Relaxed structures: Pbcn V2C(110) on Im-3m Mo(110)

2 cells of V2C(110) on 11 of Mo(110), with [001] along [1-13]; the film is strained by +4.5% and +1.2% in the plane and −1.6% along its normal. The learned potential PET-MAD placed the film on the substrate, for up to three pairs of terminations. DFT then relaxed up to 6 Å on each side of the interface, with the rest of the substrate held and the rest of the film rigid, and the same atoms of each slab alone.

The interface (32 C, 66 Mo and 64 V atoms), relaxed in r2SCAN+rVV10:
162
Lattice="0.909 5.142 0 -14.5438 2.571 0 0 0 40.32" pbc="T T F"
Mo -7.273 1.288 7.436
Mo -4.546 1.288 7.436
Mo -1.819 1.288 7.436
Mo -13.636 3.859 7.436
Mo -10.909 3.859 7.436
Mo -8.182 3.859 7.436
Mo -5.455 3.859 7.436
Mo -2.728 3.859 7.436
Mo -0.001 3.859 7.436
Mo -11.818 6.43 7.436
Mo -9.091 6.43 7.436
Mo 0 0 9.556
Mo -11.817 2.571 9.556
Mo -9.09 2.571 9.556
Mo -6.363 2.571 9.556
Mo -3.636 2.571 9.556
Mo -0.909 2.571 9.556
Mo -12.726 5.142 9.556
Mo -9.999 5.142 9.556
Mo -7.272 5.142 9.556
Mo -4.545 5.142 9.556
Mo -1.818 5.142 9.556
Mo -7.272 1.286 11.782
Mo -4.545 1.286 11.782
Mo -1.818 1.286 11.782
Mo -13.635 3.857 11.782
Mo -10.908 3.857 11.782
Mo -8.181 3.857 11.782
Mo -5.454 3.857 11.782
Mo -2.727 3.856 11.782
Mo 0 3.856 11.782
Mo -11.817 6.428 11.782
Mo -9.09 6.428 11.782
Mo -0.005 0.002 14.002
Mo -11.818 2.584 13.997
Mo -9.081 2.595 14.007
Mo -6.36 2.585 14
Mo -3.64 2.569 14.006
Mo -0.918 2.566 14.003
Mo -4.547 5.144 14.015
Mo -1.817 5.134 14.003
Mo -12.719 5.151 14.003
Mo -9.991 5.164 14.003
Mo -7.267 5.157 14.008
Mo -7.274 1.319 16.239
Mo -4.551 1.28 16.221
Mo -1.848 1.255 16.229
Mo -2.731 3.839 16.238
Mo -0.008 3.822 16.21
Mo -13.638 3.871 16.205
Mo -10.892 3.905 16.216
Mo -8.163 3.889 16.223
Mo -5.443 3.858 16.229
Mo -11.83 6.456 16.213
Mo -9.076 6.478 16.209
Mo 0.802 5.046 18.334
Mo -9.908 5.333 18.338
Mo -3.666 2.479 18.405
Mo -11.779 2.688 18.365
Mo -6.323 2.655 18.419
Mo -7.221 5.237 18.398
Mo -0.947 2.464 18.454
Mo -4.549 5.103 18.506
Mo -1.865 5.06 18.477
Mo -9.05 2.676 18.592
Mo -12.73 5.178 18.552
V -13.766 3.482 20.225
V -10.712 4.112 20.193
V -7.153 1.486 20.335
V -2.815 3.579 20.325
V -4.672 0.931 20.799
V -0.284 3.469 20.809
V -7.958 4.477 20.782
V -11.096 6.973 20.899
V -1.959 1.075 21.392
V -5.316 3.606 21.469
V -9.319 2.258 21.699
C -3.612 2.377 21.727
C -0.086 1.715 21.822
C -7.293 2.87 21.761
C -10.996 3.382 21.917
V -12.607 4.697 21.897
C -0.683 4.488 22.53
C -4.306 5.118 22.535
C -7.993 5.602 22.52
V -2.666 3.893 22.71
V -9.978 5.037 22.675
C -11.632 6.289 22.667
V -6.009 6.259 22.728
V -13.265 7.582 22.664
V -4.176 1.484 23.428
V -7.501 3.88 23.437
V -0.264 2.713 23.481
V -11.472 2.592 23.561
V -4.938 4.23 24.302
V -0.989 5.443 24.309
V -8.247 6.664 24.316
V -12.218 5.478 24.383
C -0.859 1.808 25.201
V -6.447 1.852 25.174
C -4.487 2.436 25.19
V -2.499 3.027 25.167
V -13.732 3.148 25.159
C -8.117 3.073 25.202
C -11.753 3.702 25.235
V -9.765 4.282 25.183
V 0.136 3.346 26.118
V -7.136 4.631 26.118
C -1.507 4.564 26.057
C -5.148 5.206 26.067
C -8.778 5.849 26.057
V -3.183 5.777 26.113
C -12.42 6.492 26.067
V -10.454 7.063 26.113
V -1.39 0.957 26.932
V -8.662 2.243 26.932
V -4.69 3.401 26.929
V -11.962 4.686 26.929
V -2.132 3.757 27.813
V -9.403 5.043 27.813
V -5.438 6.203 27.809
V -12.71 7.488 27.809
V -3.633 1.374 28.635
V 0.319 2.52 28.631
V -10.905 2.66 28.635
V -6.953 3.806 28.631
C -1.674 1.955 28.659
C -5.308 2.591 28.663
C -8.945 3.24 28.659
C -12.58 3.876 28.663
C -2.366 4.749 29.549
C -6.009 5.344 29.544
C -9.637 6.034 29.549
C -13.281 6.629 29.544
V -4.345 4.135 29.593
V -0.385 5.315 29.589
V -11.617 5.42 29.593
V -7.657 6.6 29.589
V -5.878 1.729 30.38
V -13.15 3.015 30.38
V -1.912 2.954 30.38
V -9.184 4.24 30.38
V -6.537 4.522 31.362
V -2.579 5.699 31.364
V -13.809 5.808 31.362
V -9.851 6.984 31.364
V -0.825 0.967 32.04
V -8.097 2.252 32.04
V -4.175 3.225 32.041
V -11.447 4.511 32.041
C -2.484 2.125 32.203
C -6.132 2.705 32.202
C -9.756 3.411 32.203
C -13.404 3.99 32.202
V -1.58 3.802 32.8
V -8.852 5.088 32.8
V -4.949 5.962 32.798
V -12.221 7.248 32.798
C 0.34 4.392 32.931
C -3.345 4.749 32.932
C -6.932 5.678 32.931
C -10.617 6.034 32.932

The strained slab of Pbcn V2C(110) alone (32 C and 64 V atoms), relaxed in r2SCAN+rVV10:
96
Lattice="0.909 5.142 0 -14.5438 2.571 0 0 0 25.92" pbc="T T F"
V -7.022 1.619 6.632
V -14.293 2.905 6.632
V -2.94 3.497 6.631
V -10.212 4.782 6.631
V -0.585 3.54 7.316
V -7.857 4.825 7.316
V -3.916 5.913 7.315
V -11.188 7.198 7.315
V -2.062 1.103 7.987
C -0.099 1.734 7.985
C -3.749 2.3 7.983
V -9.334 2.388 7.987
C -7.371 3.02 7.985
C -11.021 3.586 7.983
V -5.376 3.567 7.988
V -12.648 4.852 7.988
V -2.781 3.879 8.932
V -10.053 5.165 8.932
V -6.094 6.347 8.933
V -13.366 7.633 8.933
C -0.792 4.436 9.008
C -4.417 5.141 9.008
C -8.063 5.722 9.008
C -11.689 6.427 9.008
V -4.219 1.546 9.813
V -0.282 2.604 9.816
V -11.491 2.832 9.813
V -7.554 3.89 9.816
V -4.998 4.258 10.688
V -12.27 5.544 10.688
V -1.034 5.471 10.684
V -8.305 6.757 10.684
V -2.549 3.059 11.549
V -9.82 4.345 11.549
C -0.896 1.845 11.57
V -6.503 1.899 11.552
C -4.533 2.469 11.565
C -8.168 3.131 11.57
V -13.775 3.185 11.552
C -11.805 3.754 11.565
C -1.557 4.606 12.415
C -5.199 5.248 12.424
C -8.829 5.891 12.415
C -12.471 6.534 12.424
V 0.085 3.388 12.476
V -7.187 4.673 12.476
V -3.233 5.819 12.47
V -10.505 7.105 12.47
V -1.441 0.999 13.29
V -8.713 2.285 13.29
V -4.741 3.443 13.286
V -12.013 4.728 13.286
V -2.182 3.799 14.171
V -9.454 5.085 14.171
V -5.489 6.245 14.167
V -12.761 7.53 14.167
V -3.683 1.417 14.993
C -1.724 1.997 15.017
C -5.359 2.633 15.021
V 0.268 2.562 14.988
V -10.955 2.702 14.993
C -8.996 3.282 15.017
V -7.004 3.848 14.988
C -12.631 3.918 15.021
C -2.416 4.791 15.907
C -6.06 5.386 15.902
V -0.436 5.357 15.947
C -9.688 6.077 15.907
V -7.707 6.642 15.947
C -13.332 6.671 15.902
V -4.396 4.177 15.95
V -11.668 5.462 15.95
V -5.929 1.771 16.738
V -1.963 2.997 16.738
V -13.2 3.057 16.738
V -9.235 4.282 16.738
V -6.588 4.564 17.72
V -2.63 5.741 17.722
V -13.86 5.85 17.72
V -9.901 7.026 17.722
V -0.876 1.009 18.398
V -8.148 2.294 18.398
V -4.226 3.267 18.398
V -11.498 4.553 18.398
C -2.535 2.167 18.561
C -6.183 2.747 18.56
C -9.806 3.453 18.561
C -13.455 4.032 18.56
V -1.631 3.844 19.157
V -8.903 5.13 19.157
V -5 6.005 19.155
V -12.272 7.29 19.155
C 0.289 4.434 19.289
C -3.396 4.791 19.29
C -6.983 5.72 19.289
C -10.668 6.076 19.29

The interface (32 C, 66 Mo and 64 V atoms), relaxed in r2SCAN+rVV10:
162
Lattice="0.909 5.142 0 -14.5438 2.571 0 0 0 40.32" pbc="T T F"
Mo -7.273 1.288 7.427
Mo -4.546 1.288 7.427
Mo -1.819 1.288 7.427
Mo -13.636 3.859 7.427
Mo -10.909 3.859 7.427
Mo -8.182 3.859 7.427
Mo -5.455 3.859 7.427
Mo -2.728 3.859 7.427
Mo -0.001 3.859 7.427
Mo -11.818 6.43 7.427
Mo -9.091 6.43 7.427
Mo 0 0 9.547
Mo -11.817 2.571 9.547
Mo -9.09 2.571 9.547
Mo -6.363 2.571 9.547
Mo -3.636 2.571 9.547
Mo -0.909 2.571 9.547
Mo -12.726 5.142 9.547
Mo -9.999 5.142 9.547
Mo -7.272 5.142 9.547
Mo -4.545 5.142 9.547
Mo -1.818 5.142 9.547
Mo -7.272 1.286 11.773
Mo -4.545 1.286 11.773
Mo -1.818 1.286 11.773
Mo -13.635 3.857 11.773
Mo -10.908 3.857 11.773
Mo -8.181 3.857 11.773
Mo -5.454 3.857 11.773
Mo -2.727 3.856 11.773
Mo 0 3.856 11.773
Mo -11.817 6.428 11.773
Mo -9.09 6.428 11.773
Mo -14.532 2.583 14.004
Mo -11.818 2.593 14.025
Mo -9.091 2.584 14
Mo -6.365 2.567 13.971
Mo -3.631 2.559 13.987
Mo -0.897 2.579 14.015
Mo -7.273 5.141 13.988
Mo -4.532 5.127 13.991
Mo -1.805 5.132 13.987
Mo -12.723 5.167 14.023
Mo -10.004 5.159 13.996
Mo -4.555 1.237 16.152
Mo -1.794 1.3 16.188
Mo -5.443 3.837 16.195
Mo -2.743 3.799 16.209
Mo -10.899 3.907 16.229
Mo -8.182 3.853 16.194
Mo -6.364 6.366 16.162
Mo -11.79 6.484 16.24
Mo -9.072 6.454 16.234
Mo -13.624 3.938 16.274
Mo 0.012 3.888 16.252
Mo -6.391 2.386 18.166
Mo -1.985 5.041 18.225
Mo 0.016 0.093 18.381
Mo -3.664 2.406 18.446
Mo -9.007 2.672 18.388
Mo -9.911 5.237 18.388
Mo -11.732 2.685 18.54
Mo -7.255 5.063 18.526
Mo -12.586 5.324 18.453
Mo -4.62 4.985 18.73
Mo -0.903 2.689 18.908
V -2.03 0.539 20.242
V -5.759 2.975 20.267
V -13.382 3.914 20.274
V -8.976 6.667 20.275
C -8.441 4.805 20.623
V -10.51 4.265 20.78
V -3.072 3.238 20.853
C -1.11 3.692 20.909
C -4.715 4.536 20.876
C -12.159 5.444 20.854
V -6.481 5.639 20.949
V -13.702 6.694 20.948
V -8.16 3.136 21.717
V -11.166 7.011 21.729
V -4.731 0.898 21.792
C -2.764 1.412 21.861
V -0.798 1.922 21.924
C -6.405 2.055 21.877
C -10.111 2.559 21.903
C -13.695 3.114 21.961
V -8.704 5.803 22.621
V -5.3 3.619 22.673
V -12.617 4.669 22.718
V -1.419 4.675 22.683
V -3.048 2.363 23.576
V -10.302 3.592 23.554
V -6.092 6.277 23.557
V -13.376 7.49 23.616
V -0.334 2.615 24.411
V -7.606 3.894 24.391
C -2.001 3.863 24.438
C -5.642 4.482 24.437
C -9.265 5.13 24.426
V -3.648 5.084 24.375
C -12.896 5.718 24.44
V -10.916 6.329 24.391
C 0.055 0.821 25.299
C -3.575 1.463 25.289
C -7.217 2.106 25.299
C -10.847 2.749 25.289
V -5.251 2.677 25.345
V -12.523 3.963 25.345
V -1.024 5.388 25.351
V -8.296 6.673 25.351
V -2.55 2.999 26.165
V -9.822 4.285 26.165
V -5.85 5.442 26.161
V -13.122 6.728 26.161
V -0.235 1.817 27.042
V -7.507 3.103 27.042
V -3.291 5.799 27.046
V -10.563 7.085 27.046
V -4.806 3.42 27.862
C -2.842 3.993 27.907
C -6.481 4.637 27.915
V -0.85 4.568 27.852
V -12.078 4.705 27.862
C -10.113 5.278 27.907
C -13.753 5.922 27.915
V -8.122 5.854 27.852
C -0.8 0.981 28.759
C -4.438 1.626 28.766
V -2.472 2.205 28.823
C -8.072 2.267 28.759
C -11.71 2.911 28.766
V -9.744 3.49 28.823
V -5.517 6.19 28.823
V -12.789 7.476 28.823
V 0.22 2.523 29.639
V -7.052 3.808 29.639
V -3.095 4.964 29.636
V -10.367 6.25 29.636
V -4.665 2.554 30.52
V -11.937 3.84 30.52
V -0.424 5.328 30.514
V -7.696 6.614 30.514
C -0.011 3.486 31.374
C -3.641 4.146 31.374
C -7.282 4.771 31.374
C -10.913 5.431 31.374
V -1.977 2.966 31.459
V -9.249 4.252 31.459
V -5.311 5.305 31.455
V -12.583 6.591 31.455
V -3.571 0.673 32.082
V -10.843 1.959 32.082
V -6.933 2.869 32.08
V -14.205 4.155 32.08
C -1.641 1.201 32.389
C -5.305 1.703 32.394
C -8.912 2.486 32.389
C -12.577 2.988 32.394
V -4.326 3.252 32.929
V -11.598 4.538 32.929
V -0.339 4.557 32.931
V -7.611 5.843 32.931

The strained slab of Pbcn V2C(110) alone (32 C and 64 V atoms), relaxed in r2SCAN+rVV10:
96
Lattice="0.909 5.142 0 -14.5438 2.571 0 0 0 25.92" pbc="T T F"
V -5.894 2.891 6.64
V -13.165 4.177 6.64
V -1.694 5.405 6.641
V -8.965 6.69 6.64
C -1.287 3.607 7.131
C -4.891 4.439 7.13
C -8.559 4.893 7.131
C -12.163 5.725 7.131
V -3.255 3.25 7.527
V 0.656 4.165 7.529
V -10.527 4.536 7.527
V -6.616 5.45 7.529
V -0.903 1.887 8.127
V -8.175 3.173 8.126
V -3.94 5.924 8.124
V -11.212 7.21 8.124
C -2.869 1.349 8.205
C -6.511 1.96 8.207
C -10.141 2.635 8.205
C -13.783 3.246 8.207
V -5.465 3.532 9.034
V -1.516 4.657 9.036
V -12.737 4.818 9.034
V -8.788 5.943 9.036
V -3.035 2.313 9.926
V -10.307 3.599 9.926
V -6.087 6.259 9.93
V -13.359 7.545 9.93
V -0.34 2.618 10.718
V -7.612 3.904 10.718
V -3.66 5.046 10.714
V -10.932 6.332 10.714
C -2.003 3.839 10.804
C -5.64 4.465 10.8
C -9.275 5.124 10.804
C -12.911 5.75 10.8
C -3.59 1.462 11.646
C -10.862 2.747 11.646
C 0.04 0.819 11.656
C -7.232 2.105 11.656
V -5.266 2.676 11.702
V -12.538 3.961 11.702
V -1.039 5.386 11.708
V -8.311 6.672 11.708
V -2.565 2.998 12.521
V -9.837 4.283 12.521
V -5.865 5.441 12.518
V -13.136 6.726 12.518
V -0.25 1.816 13.399
V -7.522 3.101 13.399
V -3.306 5.798 13.403
V -10.578 7.083 13.403
V -4.821 3.419 14.219
V -0.865 4.567 14.209
V -12.093 4.704 14.219
V -8.137 5.853 14.209
C -2.856 3.991 14.264
C -6.496 4.635 14.272
C -10.128 5.277 14.264
C -13.768 5.921 14.272
C -0.815 0.98 15.116
C -4.453 1.624 15.123
C -8.087 2.266 15.116
C -11.725 2.91 15.123
V -2.486 2.203 15.18
V -9.758 3.489 15.18
V -5.532 6.189 15.18
V -12.804 7.474 15.18
V 0.205 2.522 15.996
V -7.066 3.807 15.996
V -3.11 4.963 15.993
V -10.382 6.248 15.993
V -4.68 2.553 16.877
V -11.952 3.838 16.877
V -0.439 5.327 16.871
V -7.711 6.612 16.871
C -0.025 3.485 17.73
C -3.656 4.145 17.731
C -7.297 4.77 17.73
C -10.928 5.43 17.731
V -1.992 2.965 17.816
V -9.263 4.251 17.816
V -5.326 5.304 17.812
V -12.598 6.589 17.812
V -3.586 0.672 18.439
V -10.858 1.958 18.439
V -6.948 2.868 18.436
V -14.22 4.154 18.436
C -1.655 1.2 18.746
C -8.927 2.485 18.746
C -5.32 1.702 18.751
C -12.592 2.987 18.751
V -4.341 3.251 19.286
V -11.613 4.536 19.286
V -0.354 4.556 19.288
V -7.626 5.841 19.288

The interface (32 C, 66 Mo and 64 V atoms), relaxed in r2SCAN+rVV10:
162
Lattice="0.909 5.142 0 -14.5438 2.571 0 0 0 40.32" pbc="T T F"
Mo -7.273 1.288 7.429
Mo -4.546 1.288 7.429
Mo -1.819 1.288 7.429
Mo -13.636 3.859 7.429
Mo -10.909 3.859 7.429
Mo -8.182 3.859 7.429
Mo -5.455 3.859 7.429
Mo -2.728 3.859 7.429
Mo -0.001 3.859 7.429
Mo -11.818 6.43 7.429
Mo -9.091 6.43 7.429
Mo 0 0 9.549
Mo -11.817 2.571 9.549
Mo -9.09 2.571 9.549
Mo -6.363 2.571 9.549
Mo -3.636 2.571 9.549
Mo -0.909 2.571 9.549
Mo -12.726 5.142 9.549
Mo -9.999 5.142 9.549
Mo -7.272 5.142 9.549
Mo -4.545 5.142 9.549
Mo -1.818 5.142 9.549
Mo -7.272 1.286 11.775
Mo -4.545 1.286 11.775
Mo -1.818 1.286 11.775
Mo -13.635 3.857 11.775
Mo -10.908 3.857 11.775
Mo -8.181 3.857 11.775
Mo -5.454 3.857 11.775
Mo -2.727 3.856 11.775
Mo 0 3.856 11.775
Mo -11.817 6.428 11.775
Mo -9.09 6.428 11.775
Mo -0.001 0.028 14.004
Mo -11.821 2.584 13.985
Mo -9.099 2.559 13.985
Mo -6.354 2.56 14.014
Mo -3.641 2.576 14.002
Mo -0.917 2.591 13.986
Mo -10.002 5.136 13.993
Mo -7.268 5.126 13.993
Mo -4.537 5.136 14.004
Mo -12.726 5.162 13.989
Mo -1.826 5.159 14.026
Mo -1.817 1.36 16.204
Mo -8.22 3.774 16.15
Mo -5.443 3.809 16.23
Mo -13.64 3.904 16.191
Mo -10.918 3.882 16.217
Mo -2.723 3.872 16.236
Mo 0.032 3.899 16.224
Mo -11.825 6.411 16.177
Mo -9.144 6.406 16.195
Mo -6.352 6.398 16.194
Mo -4.561 1.321 16.29
Mo -7.405 4.945 18.107
Mo -11.888 2.499 18.23
Mo -9.149 2.388 18.433
Mo -14.478 2.733 18.371
Mo -0.821 2.67 18.407
Mo -4.561 5.103 18.403
Mo -1.728 5.24 18.421
Mo -3.531 2.669 18.565
Mo -12.668 5.194 18.603
Mo -6.372 2.562 19.143
Mo -9.967 4.948 19.124
C -12.29 6.941 19.957
C -8.713 6.489 20.195
V -7.002 5.345 20.338
C -5.095 5.843 20.277
V 0.148 4.097 20.415
C -1.514 5.161 20.418
V -4.098 1.073 20.54
V -11.286 2.483 20.514
C -13.963 4.721 20.716
V -1.432 1.678 20.922
C -3.095 2.791 20.929
C -6.664 3.473 21.032
V -8.643 2.952 21.058
V -4.697 3.97 21.109
C -10.278 4.157 21.054
V -12.032 5.261 21.148
V -13.618 2.954 21.708
V -6.266 1.728 21.93
V -9.252 5.659 21.904
V -2.067 4.222 21.977
V 0.32 3.173 22.738
V -3.656 2.012 22.819
V -10.867 3.313 22.813
V -6.963 4.482 22.798
V -1.168 0.819 23.56
V -8.462 2.087 23.612
V -4.226 4.807 23.593
V -11.501 6.109 23.558
C -13.18 7.303 23.582
C -2.238 5.366 23.651
C -5.91 6.011 23.66
C -9.526 6.651 23.654
C -0.202 2.357 24.489
C -3.843 3 24.522
C -7.483 3.65 24.516
V -13.104 3.715 24.49
C -11.123 4.301 24.517
V -5.837 2.432 24.562
V -1.873 3.581 24.567
V -9.161 4.867 24.572
V -3.374 1.196 25.371
V -10.646 2.482 25.371
V -6.437 5.181 25.374
V -13.709 6.466 25.374
V -0.815 1.553 26.255
V -8.087 2.839 26.255
V -4.122 3.999 26.251
V -11.394 5.284 26.251
V -5.647 1.608 27.062
V -12.918 2.894 27.062
V -1.421 4.316 27.071
C 0.543 4.889 27.117
C -3.096 5.533 27.125
V -8.693 5.601 27.071
C -6.729 6.174 27.117
C -10.368 6.818 27.125
V -3.04 1.952 27.993
C -1.056 2.527 27.984
V -10.312 3.237 27.993
C -4.691 3.159 27.978
C -8.328 3.812 27.984
C -11.963 4.445 27.978
V -6.359 4.378 27.993
V -13.631 5.664 27.993
V -0.589 0.739 28.838
V -7.861 2.024 28.838
V -3.643 4.676 28.842
V -10.915 5.962 28.842
V -5.295 2.389 29.737
V -1.359 3.453 29.742
V -12.567 3.675 29.737
V -8.63 4.739 29.742
C -0.288 5.016 30.522
C -3.919 5.697 30.524
C -7.56 6.302 30.522
C -11.191 6.983 30.524
V -2.845 1.107 30.589
V -10.117 2.393 30.589
V -5.89 5.101 30.586
V -13.162 6.387 30.586
V -0.249 1.441 31.525
V -7.521 2.727 31.525
V -3.563 3.9 31.523
V -10.835 5.186 31.523
C -1.884 2.695 31.584
C -5.531 3.283 31.576
C -9.156 3.981 31.584
C -12.803 4.568 31.576
V -5.046 1.448 32.221
V -12.318 2.734 32.221
V -0.795 4.253 32.223
V -8.066 5.539 32.223
V -2.701 1.461 32.91
V -9.973 2.746 32.91
V -5.867 4.717 32.908
V -13.139 6.003 32.908

The strained slab of Pbcn V2C(110) alone (32 C and 64 V atoms), relaxed in r2SCAN+rVV10:
96
Lattice="0.909 5.142 0 -14.5438 2.571 0 0 0 25.92" pbc="T T F"
C -1.312 5.373 6.634
C -5.006 5.682 6.636
C -8.583 6.658 6.634
C -12.278 6.968 6.636
V -4.038 1.141 6.811
V -11.31 2.427 6.811
V 0.246 4.164 6.812
V -7.026 5.45 6.812
C -3.116 2.85 7.364
C -6.744 3.527 7.364
C -10.388 4.135 7.364
C -14.016 4.813 7.364
V -1.443 1.746 7.522
V -8.715 3.031 7.522
V -4.796 3.992 7.523
V -12.068 5.278 7.523
V -6.339 1.731 8.16
V -13.611 3.016 8.16
V -2.119 4.399 8.158
V -9.391 5.685 8.158
V -3.681 1.966 9.173
V -10.953 3.252 9.173
V 0.299 3.268 9.172
V -6.973 4.553 9.172
V -1.236 0.842 9.984
V -8.508 2.127 9.984
V -4.292 4.77 9.988
C -2.309 5.338 10.012
V -11.564 6.055 9.988
C -5.934 6.054 10.018
C -9.581 6.623 10.012
C -13.206 7.34 10.018
V -5.88 2.438 10.929
C -0.247 2.37 10.882
C -3.886 2.991 10.888
V -1.932 3.575 10.927
V -13.152 3.724 10.929
C -7.519 3.656 10.882
C -11.157 4.276 10.888
V -9.204 4.86 10.927
V -3.419 1.196 11.752
V -10.691 2.481 11.752
V -6.483 5.18 11.755
V -13.755 6.466 11.755
V -0.861 1.553 12.637
V -8.133 2.838 12.637
V -4.167 3.998 12.632
V -11.439 5.284 12.632
V -5.692 1.607 13.443
V -12.964 2.893 13.443
V -1.467 4.315 13.453
C 0.498 4.888 13.498
C -3.142 5.532 13.506
V -8.739 5.601 13.453
C -6.774 6.174 13.498
C -10.414 6.818 13.506
V -3.085 1.951 14.375
C -1.101 2.526 14.365
V -10.357 3.237 14.375
C -4.736 3.159 14.359
C -8.373 3.812 14.365
C -12.008 4.444 14.359
V -6.405 4.378 14.374
V -13.677 5.663 14.374
V -0.634 0.738 15.219
V -7.906 2.023 15.219
V -3.689 4.675 15.223
V -10.961 5.961 15.223
V -5.34 2.389 16.118
V -1.404 3.453 16.123
V -12.612 3.674 16.118
V -8.676 4.739 16.123
C -0.333 5.016 16.904
C -3.964 5.697 16.905
C -7.605 6.301 16.904
C -11.236 6.982 16.905
V -2.891 1.107 16.97
V -10.163 2.392 16.97
V -5.935 5.101 16.968
V -13.207 6.386 16.968
V -0.295 1.441 17.907
V -7.566 2.727 17.907
V -3.608 3.9 17.904
V -10.88 5.185 17.904
C -1.929 2.695 17.965
C -5.576 3.282 17.958
C -9.201 3.98 17.965
C -12.848 4.568 17.958
V -5.091 1.448 18.602
V -12.363 2.733 18.602
V -0.84 4.253 18.604
V -8.112 5.538 18.604
V -2.747 1.46 19.291
V -10.019 2.746 19.291
V -5.912 4.717 19.289
V -13.184 6.002 19.289
